Relaxed point defects in K2Mg2PAs (Pmma)

Each is one defect in a periodic cell, named by the atoms that it adds and removes. Nearby atoms may have rearranged, and its site needn't be the most stable one. Unless it was free, the lattice is the bulk crystal's, which may come from another functional.

Mg in place of one P atom (As8K16Mg17P7, charge -3), relaxed in r2SCAN:
48
Lattice="6.362 -6.3616 -7.6651 6.362 6.3616 -7.6651 6.362 -6.3616 7.6651" pbc="T T T"
K 10.987 0.003 -12.479
K 11.165 -3.131 -10.42
As 7.944 -3.104 -9.259
As 7.943 3.102 -9.263
As 14.308 -3.183 -9.107
P 11.119 0.002 -9.008
Mg 12.698 -4.806 -7.708
Mg 15.917 -4.806 -7.707
Mg 9.53 -1.578 -7.701
Mg 9.529 1.58 -7.701
Mg 6.408 -4.858 -7.614
Mg 9.485 -4.86 -7.614
Mg 12.715 -1.558 -7.631
Mg 6.404 4.865 -7.616
P 14.307 -6.36 -6.308
P 7.945 0.001 -6.31
As 11.167 -3.141 -6.217
Mg 7.943 -6.359 -5.766
K 14.308 -3.177 -4.998
K 7.946 -3.055 -4.884
K 4.774 0.002 -4.934
K 11.118 0.002 -4.934
K 7.942 3.061 -4.885
K 11.268 -6.357 -4.814
K 11.089 -9.494 -2.756
K 14.306 -6.362 -2.825
K 4.804 -3.231 -2.757
K 11.086 -3.231 -2.756
K 7.943 0.001 -2.801
K 7.942 -6.361 -2.494
P 4.854 0.001 -1.537
P 11.035 0 -1.537
As 7.943 -3.177 -1.439
P 11.132 -6.361 -1.344
Mg 9.538 -7.92 0.035
Mg 12.722 -7.939 -0.035
Mg 6.351 -4.801 0.037
Mg 9.537 -4.802 0.036
Mg 12.722 -4.782 -0.036
Mg 6.333 -1.553 -0.041
Mg 9.553 -1.554 -0.042
Mg 3.117 -1.5 0.048
As 11.087 -9.504 1.447
P 7.944 -6.36 1.404
As 11.086 -3.217 1.447
As 4.801 -3.216 1.45
K 7.946 -3.18 2.667
K 7.946 -6.36 4.932

Mg in place of one P atom (As8K16Mg17P7, charge -2, atomic moments summing to 0.3 μB), relaxed in r2SCAN:
48
Lattice="6.362 -6.3616 -7.6651 6.362 6.3616 -7.6651 6.362 -6.3616 7.6651" pbc="T T T"
K 11.024 0.005 -12.511
K 11.185 -3.115 -10.429
As 7.953 -3.074 -9.302
As 7.954 3.073 -9.305
As 14.314 -3.196 -9.095
P 11.134 0.001 -9.023
Mg 6.441 -4.789 -7.701
Mg 9.463 -4.791 -7.705
Mg 12.698 -4.804 -7.688
Mg 15.93 -4.803 -7.687
Mg 9.533 -1.561 -7.71
Mg 9.533 1.564 -7.71
Mg 6.444 4.793 -7.706
Mg 12.715 -1.563 -7.632
P 14.315 -6.36 -6.303
P 7.953 0.002 -6.306
As 11.136 -3.157 -6.222
Mg 7.954 -6.36 -5.8
K 14.314 -3.182 -5.007
K 7.951 -3.028 -4.876
K 4.79 0.003 -4.911
K 11.118 0.001 -4.911
K 7.952 3.032 -4.875
K 11.245 -6.361 -4.845
K 14.314 -6.362 -2.859
K 11.085 -9.48 -2.764
K 4.824 -3.244 -2.763
K 11.084 -3.246 -2.764
K 7.951 0.001 -2.753
K 7.952 -6.361 -2.474
P 4.803 0.001 -1.473
P 11.102 0.002 -1.473
P 11.134 -6.361 -1.359
As 7.953 -3.163 -1.429
Mg 9.553 -7.924 0.034
Mg 12.734 -7.923 -0.045
Mg 6.353 -4.796 0.034
Mg 9.554 -4.796 0.033
Mg 12.736 -4.798 -0.047
Mg 3.103 -1.57 -0.036
Mg 6.337 -1.556 -0.022
Mg 9.569 -1.554 -0.022
As 11.129 -9.517 1.444
P 7.953 -6.36 1.4
As 4.776 -3.203 1.445
As 11.134 -3.2 1.442
K 7.954 -3.175 2.658
K 7.952 -6.361 4.881

Mg in place of one As atom (As7K16Mg17P8, charge -3), relaxed in r2SCAN:
48
Lattice="6.362 -6.3616 -7.6651 6.362 6.3616 -7.6651 6.362 -6.3616 7.6651" pbc="T T T"
K 11.168 0.035 -12.516
K 11.147 -3.188 -10.316
As 7.957 -3.187 -9.148
As 14.318 -3.187 -9.099
As 7.957 3.174 -9.102
P 11.092 -0.044 -9.022
Mg 9.548 -4.809 -7.685
Mg 9.546 -1.566 -7.683
Mg 12.737 -4.84 -7.628
Mg 15.902 -4.838 -7.629
Mg 12.736 -1.535 -7.628
Mg 6.342 1.558 -7.62
Mg 9.571 1.557 -7.619
Mg 6.342 4.792 -7.621
P 7.957 -6.368 -6.305
P 7.956 -0.005 -6.303
P 14.32 -6.3 -6.158
As 11.151 -3.187 -6.23
K 7.956 -3.187 -5.187
K 14.319 -3.185 -4.923
K 7.956 3.175 -4.907
K 11.108 -6.327 -4.849
K 4.805 -0.046 -4.847
K 11.108 -0.045 -4.848
K 7.954 -6.484 -2.855
K 7.957 0.107 -2.857
K 4.658 -3.195 -2.79
K 11.259 -3.188 -2.791
K 11.13 -9.55 -2.651
K 14.319 -6.368 -2.728
Mg 7.957 -3.188 -1.907
P 11.184 -6.403 -1.36
P 4.732 0.029 -1.36
P 11.184 0.031 -1.36
Mg 6.435 -4.733 -0.075
Mg 9.481 -4.73 -0.075
Mg 6.434 -1.643 -0.076
Mg 9.479 -1.64 -0.078
Mg 12.729 -11.169 -0.02
Mg 9.54 -7.894 0.035
Mg 12.728 -7.926 -0.019
Mg 3.21 -1.57 0.044
As 11.125 -9.547 1.434
P 7.957 -6.431 1.504
As 4.697 -3.186 1.618
As 11.216 -3.186 1.618
K 7.957 -3.185 2.672
K 7.956 -6.366 4.937

Mg in place of one As atom (As7K16Mg17P8, charge -2, atomic moments summing to 0.3 μB), relaxed in r2SCAN:
48
Lattice="6.362 -6.3616 -7.6651 6.362 6.3616 -7.6651 6.362 -6.3616 7.6651" pbc="T T T"
K 11.175 0.051 -12.505
K 11.148 -3.182 -10.342
As 7.954 -3.182 -9.14
As 14.315 -3.182 -9.105
As 7.953 3.18 -9.107
P 11.128 -0.024 -9.013
Mg 9.551 -4.808 -7.68
Mg 9.552 -1.555 -7.679
Mg 12.737 -4.809 -7.616
Mg 15.893 -4.809 -7.617
Mg 12.738 -1.554 -7.616
Mg 9.571 1.561 -7.637
P 7.953 -6.377 -6.312
P 7.954 0.013 -6.311
As 11.141 -3.182 -6.21
P 14.316 -6.261 -6.115
K 7.953 -3.182 -5.199
K 14.315 -3.18 -4.883
K 7.952 3.18 -4.95
K 11.096 -6.311 -4.838
K 11.097 -0.052 -4.838
K 4.811 -0.049 -4.839
K 7.951 -6.502 -2.855
K 7.951 0.137 -2.855
K 11.121 -9.545 -2.678
K 14.314 -6.358 -2.725
K 4.695 -3.182 -2.74
K 11.214 -3.185 -2.74
Mg 7.953 -3.182 -1.859
P 11.143 -6.388 -1.349
P 4.765 0.023 -1.349
P 11.14 0.022 -1.348
Mg 12.717 -11.17 -0.015
Mg 9.533 -7.916 0.047
Mg 12.718 -7.917 -0.015
Mg 6.456 -4.803 0.019
Mg 9.452 -4.804 0.016
Mg 12.698 -4.801 0.027
Mg 3.209 -1.563 0.027
Mg 6.455 -1.559 0.017
Mg 9.45 -1.56 0.019
Mg 12.697 -1.564 0.027
As 11.128 -9.543 1.454
P 7.955 -6.461 1.547
As 4.745 -3.181 1.557
As 11.161 -3.182 1.556
K 7.954 -3.181 2.719
K 7.952 -6.368 4.94

Mg in place of one K atom (As8K15Mg17P8, charge +1), loosely relaxed in r2SCAN:
48
Lattice="6.362 -6.3616 -7.6651 6.362 6.3616 -7.6651 6.362 -6.3616 7.6651" pbc="T T T"
K 11.146 0.019 -12.501
K 11.163 -3.165 -10.39
As 7.933 -3.188 -9.128
As 7.935 3.197 -9.07
As 14.294 -3.19 -9.034
P 11.128 0.005 -9.028
Mg 9.579 -4.855 -7.801
Mg 9.532 -1.525 -7.707
Mg 12.704 -4.849 -7.639
Mg 15.888 -4.845 -7.636
Mg 12.691 -1.544 -7.624
Mg 9.54 1.562 -7.633
P 7.936 -6.214 -6.26
P 7.935 -0.069 -6.262
P 14.295 -6.357 -6.218
As 10.931 -3.21 -6.14
Mg 7.96 -3.436 -5.83
K 14.295 -3.201 -4.906
K 7.933 3.165 -4.887
K 11.084 -6.344 -4.837
K 4.8 -0.028 -4.841
K 11.065 -0.028 -4.84
K 7.935 -6.278 -2.766
K 14.293 -6.329 -2.776
K 7.933 -0.156 -2.819
K 11.07 -9.529 -2.72
K 4.857 -3.197 -2.721
K 11.018 -3.197 -2.717
P 11.1 -6.357 -1.36
As 7.935 -3.202 -1.41
P 4.787 -0.041 -1.397
P 11.08 -0.037 -1.394
Mg 12.651 -11.212 -0.126
Mg 9.538 -7.909 0.045
Mg 12.697 -7.89 -0.034
Mg 12.69 -4.8 0.033
Mg 3.194 -1.564 0.021
Mg 12.674 -1.562 0.022
Mg 6.346 -4.807 0.059
Mg 9.522 -4.807 0.061
Mg 6.355 -1.582 0.054
Mg 9.514 -1.58 0.055
As 11.29 -9.571 1.524
P 7.931 -6.393 1.452
As 4.739 -3.178 1.53
As 11.13 -3.177 1.531
K 7.933 -3.189 2.779
K 7.926 -6.417 4.849

P in place of one Mg atom (As16K32Mg31P17, charge +3), relaxed in r2SCAN:
96
Lattice="0 12.7232 -7.6651 0 12.7232 7.6651 12.7239 0 -7.6651" pbc="T T T"
K 11.08 12.672 -12.491
K 11.123 9.547 -10.376
K 7.958 12.708 -10.436
K 11.152 15.88 -10.367
P 11.148 6.356 -9.057
As 7.944 9.531 -9.117
P 4.766 12.733 -9.051
As 7.955 15.896 -9.149
P 11.139 19.077 -9.058
P 11.135 12.718 -9.048
Mg 9.5 4.841 -7.804
Mg 3.233 11.109 -7.806
Mg 6.366 7.915 -7.67
Mg 9.549 7.933 -7.654
Mg 6.378 11.163 -7.653
Mg 9.548 11.163 -7.664
Mg 3.28 14.289 -7.665
Mg 6.404 14.281 -7.666
Mg 9.554 14.279 -7.668
Mg 6.377 17.516 -7.681
Mg 9.55 17.514 -7.674
Mg 9.545 20.624 -7.681
P 1.342 12.966 -6.45
As 11.348 2.962 -6.333
P 8.005 6.306 -6.284
P 7.957 12.723 -6.278
P 7.947 19.086 -6.307
As 11.135 9.541 -6.186
As 4.718 9.593 -6.19
As 4.771 15.887 -6.181
As 11.132 15.9 -6.197
As 11.145 22.265 -6.187
K 7.964 15.912 -4.957
K 7.919 3.17 -4.939
K 4.771 6.357 -4.886
K 11.14 6.391 -4.879
K 1.583 9.454 -4.92
K 7.953 9.54 -4.949
K 4.857 12.727 -4.86
K 11.149 12.733 -4.915
K 1.632 15.951 -4.893
K 11.121 19.073 -4.896
K 7.926 22.227 -4.911
K 4.804 19.105 -4.848
K 1.584 6.392 -2.786
K 7.952 6.357 -2.778
K 7.866 12.728 -2.805
K 11.091 15.952 -2.772
K 1.602 19.073 -2.769
K 7.919 19.107 -2.817
K 4.798 22.227 -2.754
K 4.804 3.171 -2.725
K 4.77 9.54 -2.715
K 11.14 9.454 -2.744
K 1.574 12.734 -2.75
K 4.759 15.912 -2.708
As 1.588 9.541 -1.478
As 8.005 9.593 -1.475
As 1.592 15.9 -1.469
As 7.952 15.888 -1.484
As 1.579 22.265 -1.478
P 4.719 6.306 -1.38
P 4.766 12.723 -1.387
P 4.776 19.086 -1.358
As 1.376 2.963 -1.332
P 11.38 12.966 -1.214
P -0.001 1.527 -0.001
Mg -0.001 4.897 0
Mg 3.175 7.933 -0.01
Mg 6.357 7.915 0.006
Mg 0 7.961 0
Mg 0 11.167 0
Mg 3.175 11.163 -0.001
Mg 6.345 11.163 -0.011
Mg 0 14.279 0
Mg 3.169 14.279 0.003
Mg 6.319 14.281 0.001
Mg 9.443 14.289 0.001
Mg 0 17.507 0
Mg 3.174 17.514 0.009
Mg 6.345 17.516 0.016
Mg 0 20.6 0
Mg 3.178 20.624 0.016
Mg 0 23.782 0
Mg 3.224 4.842 0.139
Mg 9.49 11.109 0.141
P 1.575 6.355 1.392
P 1.588 12.718 1.383
P 7.958 12.734 1.386
P 1.584 19.077 1.393
As 4.779 9.531 1.452
As 4.768 15.896 1.485
K 1.6 9.546 2.711
K 1.571 15.879 2.703
K 4.765 12.708 2.771
K 1.643 12.673 4.827

One P vacancy (As16K32Mg32P15, charge +3), relaxed in r2SCAN:
95
Lattice="0 12.7232 -7.6651 0 12.7232 7.6651 12.7239 0 -7.6651" pbc="T T T"
K 10.91 12.723 -12.478
K 11.131 9.538 -10.365
K 7.945 12.723 -10.433
K 11.131 15.909 -10.365
As 7.947 9.545 -9.132
P 11.137 12.723 -9.056
As 7.947 15.901 -9.132
P 11.138 6.35 -9.042
P 4.76 12.723 -9.034
P 11.138 19.097 -9.042
Mg 12.5 1.771 -7.904
Mg 3.405 10.952 -7.905
Mg 3.405 14.494 -7.904
Mg 12.499 23.675 -7.904
Mg 9.527 4.813 -7.685
Mg 6.378 7.91 -7.686
Mg 9.548 7.924 -7.652
Mg 12.721 7.942 -7.671
Mg 9.566 11.16 -7.671
Mg 12.722 11.16 -7.661
Mg 9.566 14.286 -7.671
Mg 12.722 14.286 -7.661
Mg 6.377 17.536 -7.686
Mg 9.548 17.523 -7.652
Mg 12.721 17.505 -7.671
Mg 9.527 20.633 -7.685
Mg 12.713 4.863 -7.632
Mg 6.438 11.156 -7.634
Mg 6.438 14.29 -7.634
Mg 12.714 20.583 -7.632
P 7.951 6.361 -6.284
P 7.979 12.723 -6.272
P 7.951 19.085 -6.284
As 11.166 3.141 -6.171
As 11.136 9.541 -6.202
As 4.739 9.582 -6.172
As 4.739 15.864 -6.171
As 11.136 15.905 -6.202
As 11.166 22.305 -6.171
K 7.947 3.195 -4.94
K 4.787 6.363 -4.881
K 11.116 6.359 -4.88
K 1.59 9.342 -4.891
K 7.957 9.527 -4.939
K 11.138 12.723 -4.902
K 7.957 15.919 -4.938
K 1.59 16.105 -4.891
K 4.787 19.082 -4.881
K 11.116 19.087 -4.88
K 7.947 22.251 -4.94
K 4.995 12.723 -4.813
K 4.857 3.288 -2.825
K 1.59 6.35 -2.762
K 7.952 6.362 -2.789
K 11.047 9.435 -2.826
K 7.96 12.723 -2.766
K 11.047 16.012 -2.826
K 1.59 19.097 -2.762
K 7.952 19.085 -2.789
K 4.857 22.158 -2.826
K 4.774 9.537 -2.7
K 4.774 15.91 -2.7
K 1.589 12.724 -2.624
As 1.59 3.145 -1.452
As 1.59 9.543 -1.48
As 7.957 9.545 -1.467
As 1.59 15.904 -1.48
As 7.958 15.901 -1.467
As 1.59 22.302 -1.453
P 4.767 6.35 -1.377
P 4.767 12.723 -1.391
P 11.146 12.723 -1.367
P 4.767 19.097 -1.377
Mg 3.191 4.863 0.033
Mg 3.184 7.942 -0.007
Mg 6.357 7.924 0.013
Mg 3.183 11.16 0.004
Mg 6.338 11.16 -0.006
Mg 9.467 11.156 0.032
Mg 3.183 14.286 0.004
Mg 6.339 14.286 -0.006
Mg 9.467 14.29 0.032
Mg 3.184 17.505 -0.007
Mg 6.357 17.523 0.013
Mg 3.191 20.583 0.032
P 1.591 6.38 1.388
P 1.59 12.723 1.363
P 7.926 12.723 1.393
P 1.591 19.066 1.388
As 4.769 9.542 1.463
As 4.769 15.905 1.463
K 1.59 9.55 2.701
K 1.59 15.895 2.702
K 4.768 12.723 2.763
K 1.591 12.724 4.772

One As vacancy (As15K32Mg32P16, charge +3), relaxed in r2SCAN:
95
Lattice="0 12.7232 -7.6651 0 12.7232 7.6651 12.7239 0 -7.6651" pbc="T T T"
K 11.121 12.712 -12.572
K 7.952 12.711 -10.454
K 11.122 9.534 -10.395
K 10.988 15.904 -10.415
As 7.952 9.542 -9.138
P 11.169 12.753 -9.068
As 7.928 15.903 -9.147
P 11.169 19.054 -9.068
P 11.134 6.358 -9.042
P 4.77 12.726 -9.042
Mg 12.722 1.558 -7.666
Mg 9.562 4.805 -7.658
Mg 12.722 4.803 -7.666
Mg 6.372 7.935 -7.65
Mg 9.543 7.919 -7.68
Mg 12.721 7.899 -7.657
Mg 12.716 11.084 -7.704
Mg 3.184 11.185 -7.657
Mg 6.362 11.166 -7.68
Mg 3.183 14.281 -7.666
Mg 6.343 14.279 -7.657
Mg 9.476 14.273 -7.703
Mg 6.343 17.528 -7.657
Mg 9.476 17.534 -7.704
Mg 9.533 20.658 -7.65
Mg 12.716 20.724 -7.704
Mg 12.72 23.908 -7.657
Mg 9.533 11.149 -7.65
Mg 12.523 14.071 -7.428
Mg 12.523 17.736 -7.428
P 7.94 6.357 -6.289
P 1.59 12.729 -6.265
P 7.964 12.727 -6.288
P 7.964 19.08 -6.289
As 11.135 3.181 -6.177
As 4.769 9.535 -6.199
As 11.136 9.549 -6.199
As 4.769 15.904 -6.176
As 11.169 15.903 -6.224
As 11.136 22.258 -6.2
K 1.591 15.904 -5.088
K 7.948 3.181 -4.958
K 1.59 9.546 -4.954
K 7.956 15.904 -4.957
K 11.122 6.371 -4.906
K 7.952 9.541 -4.941
K 4.784 12.712 -4.906
K 4.784 19.095 -4.907
K 7.952 22.265 -4.941
K 4.879 6.446 -4.774
K 11.027 12.637 -4.774
K 11.026 19.17 -4.773
K 1.59 6.351 -2.768
K 7.952 6.374 -2.787
K 1.591 12.554 -2.827
K 7.953 12.71 -2.789
K 4.917 15.904 -2.751
K 7.953 19.098 -2.788
K 1.589 19.254 -2.827
K 4.759 3.18 -2.707
K 4.783 9.533 -2.729
K 11.122 9.552 -2.73
K 11.146 15.903 -2.707
K 4.783 22.274 -2.729
As 1.59 3.181 -1.451
As 1.59 9.509 -1.486
As 7.953 9.542 -1.472
As 7.977 15.903 -1.482
As 1.59 22.298 -1.486
P 4.772 6.358 -1.377
P 11.135 12.727 -1.377
P 4.736 12.753 -1.404
P 4.736 19.054 -1.403
Mg 3.184 4.803 -0.001
Mg 3.185 7.899 0.007
Mg 6.362 7.919 -0.015
Mg 3.188 11.084 -0.039
Mg 6.372 11.149 0.015
Mg 9.543 11.166 -0.015
Mg 6.429 14.273 -0.039
Mg 9.562 14.279 0.007
Mg 6.429 17.534 -0.039
Mg 3.188 20.724 -0.038
Mg 3.382 14.071 0.236
Mg 3.382 17.737 0.237
P 1.591 6.355 1.399
P 1.59 12.738 1.352
P 7.94 12.728 1.376
As 4.736 15.903 1.44
P 1.59 19.07 1.352
As 4.769 9.549 1.466
K 1.591 9.539 2.711
K 1.59 15.905 2.809
K 4.878 12.637 2.891
K 1.591 12.734 4.897

As in place of one Mg atom (As17K32Mg31P16, charge +3), relaxed in r2SCAN:
96
Lattice="0 12.7232 -7.6651 0 12.7232 7.6651 12.7239 0 -7.6651" pbc="T T T"
K 11.087 12.678 -12.477
K 11.121 9.546 -10.375
K 7.953 12.709 -10.437
K 11.145 15.89 -10.356
As 7.955 15.902 -9.152
P 11.149 6.359 -9.056
As 7.946 9.533 -9.115
P 4.767 12.737 -9.054
P 11.135 19.081 -9.06
P 11.133 12.722 -9.05
Mg 9.499 4.844 -7.798
Mg 3.228 11.115 -7.797
Mg 6.366 7.918 -7.676
Mg 9.55 7.935 -7.652
Mg 6.377 11.167 -7.654
Mg 9.548 11.167 -7.662
Mg 3.294 14.288 -7.661
Mg 6.407 14.284 -7.666
Mg 9.551 14.282 -7.666
Mg 6.376 17.517 -7.681
Mg 9.548 17.518 -7.671
Mg 9.547 20.63 -7.68
P 1.421 12.884 -6.399
As 11.274 3.033 -6.289
P 8.001 6.314 -6.289
P 7.954 12.723 -6.275
P 7.944 19.09 -6.307
As 11.134 9.543 -6.184
As 4.725 9.592 -6.199
As 4.772 15.889 -6.182
As 11.133 15.905 -6.192
As 11.146 22.268 -6.185
K 7.961 15.916 -4.955
K 7.922 3.174 -4.932
K 4.772 6.363 -4.881
K 11.141 6.391 -4.872
K 1.583 9.478 -4.917
K 7.952 9.542 -4.943
K 4.835 12.732 -4.857
K 11.144 12.731 -4.917
K 1.632 15.944 -4.883
K 11.12 19.08 -4.894
K 7.93 22.234 -4.91
K 4.798 19.102 -4.848
K 1.583 6.392 -2.794
K 7.952 6.363 -2.784
K 7.889 12.733 -2.808
K 11.092 15.944 -2.782
K 1.604 19.081 -2.772
K 7.926 19.103 -2.817
K 4.794 22.234 -2.756
K 4.801 3.174 -2.734
K 4.772 9.542 -2.722
K 11.141 9.478 -2.747
K 1.58 12.732 -2.748
K 4.763 15.916 -2.71
As 1.59 9.543 -1.481
As 7.999 9.592 -1.466
As 1.591 15.905 -1.473
As 7.952 15.889 -1.483
As 1.578 22.268 -1.481
As 1.45 3.033 -1.376
P 4.723 6.314 -1.377
P 4.77 12.723 -1.39
P 4.779 19.09 -1.358
P 11.302 12.884 -1.266
As -0.001 1.54 0
Mg 0 4.911 0
Mg 3.174 7.935 -0.014
Mg 6.358 7.918 0.01
Mg 0 7.969 0
Mg 0 11.17 0
Mg 3.176 11.167 -0.003
Mg 6.347 11.167 -0.012
Mg 0 14.282 0
Mg 3.173 14.282 0.001
Mg 6.316 14.284 0.001
Mg 9.43 14.289 -0.004
Mg 0 17.515 0
Mg 3.176 17.518 0.006
Mg 6.348 17.517 0.016
Mg 0 20.601 0
Mg 3.177 20.63 0.014
Mg 0 23.768 0
Mg 3.225 4.844 0.133
Mg 9.495 11.115 0.132
P 1.574 6.359 1.391
P 1.591 12.722 1.385
P 7.957 12.737 1.389
P 1.589 19.081 1.394
As 4.778 9.533 1.45
As 4.769 15.902 1.487
K 1.603 9.545 2.709
K 1.579 15.889 2.691
K 4.77 12.709 2.772
K 1.637 12.678 4.812

One P vacancy (As16K32Mg32P15, charge +2, atomic moments summing to 0.2 μB), relaxed in r2SCAN:
95
Lattice="0 12.7232 -7.6651 0 12.7232 7.6651 12.7239 0 -7.6651" pbc="T T T"
K 10.962 12.723 -12.506
K 11.132 9.54 -10.379
K 7.948 12.724 -10.447
K 11.132 15.907 -10.379
P 11.137 6.352 -9.055
As 7.947 9.545 -9.145
P 4.761 12.723 -9.05
P 11.135 12.723 -9.063
As 7.947 15.902 -9.145
P 11.136 19.095 -9.055
Mg 12.599 1.677 -7.819
Mg 3.306 11.046 -7.82
Mg 3.306 14.4 -7.819
Mg 12.599 23.77 -7.819
Mg 9.535 4.807 -7.691
Mg 12.716 4.836 -7.656
Mg 6.369 7.917 -7.691
Mg 9.545 7.922 -7.67
Mg 12.721 7.932 -7.68
Mg 6.405 11.157 -7.658
Mg 9.555 11.161 -7.68
Mg 12.722 11.161 -7.672
Mg 6.405 14.289 -7.658
Mg 9.555 14.286 -7.68
Mg 12.722 14.286 -7.672
Mg 6.369 17.529 -7.691
Mg 9.545 17.525 -7.67
Mg 12.721 17.515 -7.68
Mg 9.535 20.64 -7.691
Mg 12.716 20.61 -7.656
P 7.952 6.362 -6.297
P 7.967 12.723 -6.29
P 7.952 19.085 -6.297
As 11.161 3.148 -6.186
As 11.134 9.541 -6.211
As 4.744 9.575 -6.186
As 4.744 15.871 -6.186
As 11.134 15.905 -6.211
As 11.161 22.299 -6.186
K 7.945 3.192 -4.953
K 7.959 9.531 -4.953
K 7.959 15.915 -4.953
K 7.946 22.254 -4.954
K 4.782 6.358 -4.894
K 11.122 6.364 -4.893
K 1.591 9.39 -4.914
K 11.133 12.723 -4.91
K 1.591 16.056 -4.914
K 4.782 19.087 -4.894
K 11.122 19.082 -4.893
K 4.943 12.723 -4.841
K 4.823 3.243 -2.799
K 1.59 6.354 -2.779
K 7.952 6.362 -2.799
K 11.083 9.48 -2.799
K 7.956 12.723 -2.782
K 11.083 15.967 -2.799
K 1.59 19.093 -2.779
K 7.952 19.086 -2.799
K 4.823 22.204 -2.799
K 4.773 9.539 -2.713
K 1.59 12.724 -2.685
K 4.773 15.908 -2.713
As 1.59 3.157 -1.472
As 1.59 9.542 -1.486
As 7.958 9.544 -1.48
As 1.59 15.905 -1.486
As 7.958 15.902 -1.48
As 1.59 22.289 -1.472
P 4.769 6.351 -1.391
P 4.769 12.723 -1.397
P 11.144 12.723 -1.386
P 4.769 19.095 -1.391
Mg 3.189 4.836 0.009
Mg 3.183 7.932 -0.015
Mg 6.359 7.922 -0.005
Mg 3.183 11.161 -0.007
Mg 6.349 11.161 -0.015
Mg 9.5 11.157 0.007
Mg 3.183 14.286 -0.007
Mg 6.35 14.286 -0.015
Mg 9.5 14.289 0.007
Mg 3.184 17.515 -0.015
Mg 6.359 17.525 -0.005
Mg 3.188 20.61 0.008
P 1.59 6.371 1.373
P 1.59 12.723 1.359
P 7.939 12.723 1.376
P 1.59 19.075 1.373
As 4.771 9.541 1.454
As 4.771 15.905 1.454
K 1.59 9.545 2.694
K 1.591 15.901 2.694
K 4.772 12.723 2.756
K 1.589 12.724 4.786

One As vacancy (As15K32Mg32P16, charge +2, atomic moments summing to 0.2 μB), relaxed in r2SCAN:
95
Lattice="0 12.7232 -7.6651 0 12.7232 7.6651 12.7239 0 -7.6651" pbc="T T T"
K 11.123 12.716 -12.558
K 11.126 9.533 -10.382
K 7.947 12.716 -10.443
K 11.037 15.903 -10.398
As 7.952 9.542 -9.126
P 11.167 12.753 -9.057
As 7.94 15.904 -9.132
P 11.167 19.055 -9.058
P 11.133 6.36 -9.034
P 4.771 12.725 -9.034
Mg 12.722 1.559 -7.657
Mg 9.552 4.805 -7.652
Mg 12.722 4.803 -7.657
Mg 9.542 7.92 -7.665
Mg 12.721 7.909 -7.65
Mg 12.718 11.119 -7.679
Mg 6.363 11.165 -7.665
Mg 3.183 14.282 -7.657
Mg 6.353 14.28 -7.652
Mg 9.506 14.276 -7.681
Mg 6.352 17.528 -7.652
Mg 9.506 17.532 -7.681
Mg 12.718 20.689 -7.679
Mg 6.365 7.927 -7.646
Mg 3.184 11.175 -7.65
Mg 9.54 11.158 -7.647
Mg 9.54 20.65 -7.647
Mg 12.721 23.899 -7.65
Mg 12.615 14.169 -7.516
Mg 12.615 17.64 -7.516
P 7.941 6.358 -6.279
P 1.59 12.727 -6.262
P 7.964 12.727 -6.279
P 7.963 19.081 -6.279
As 11.134 3.181 -6.174
As 4.77 9.535 -6.189
As 11.135 9.55 -6.189
As 4.771 15.904 -6.173
As 11.158 15.904 -6.204
As 11.135 22.258 -6.189
K 1.59 15.904 -5.025
K 7.951 3.181 -4.943
K 11.123 6.368 -4.893
K 1.59 9.548 -4.94
K 7.952 9.541 -4.932
K 4.783 12.716 -4.893
K 7.953 15.904 -4.943
K 4.782 19.092 -4.893
K 7.952 22.264 -4.932
K 4.833 6.412 -4.807
K 11.072 12.672 -4.808
K 11.072 19.135 -4.807
K 1.59 6.357 -2.761
K 7.947 6.37 -2.778
K 1.59 12.606 -2.803
K 7.958 12.716 -2.778
K 7.957 19.093 -2.778
K 1.59 19.202 -2.804
K 4.765 3.181 -2.703
K 4.778 9.532 -2.717
K 11.127 9.553 -2.717
K 4.867 15.904 -2.733
K 11.14 15.904 -2.703
K 4.777 22.275 -2.717
As 1.59 9.525 -1.466
As 7.952 9.543 -1.461
As 7.964 15.904 -1.467
As 1.59 22.283 -1.466
As 1.59 3.181 -1.448
P 4.772 6.36 -1.369
P 11.134 12.725 -1.369
P 4.738 12.752 -1.393
P 4.738 19.055 -1.392
Mg 3.183 4.803 0.008
Mg 3.184 7.909 0.015
Mg 6.363 7.92 0.001
Mg 3.186 11.119 -0.013
Mg 6.365 11.158 0.018
Mg 9.542 11.165 0.001
Mg 6.398 14.276 -0.016
Mg 9.552 14.28 0.013
Mg 6.398 17.532 -0.016
Mg 3.186 20.689 -0.013
Mg 3.289 14.168 0.15
Mg 3.289 17.64 0.149
P 1.591 6.357 1.403
P 1.59 12.738 1.373
P 7.941 12.727 1.386
P 1.59 19.07 1.373
As 4.769 9.55 1.476
As 4.746 15.904 1.461
K 1.59 9.538 2.725
K 1.59 15.904 2.807
K 4.833 12.673 2.859
K 1.591 12.728 4.905
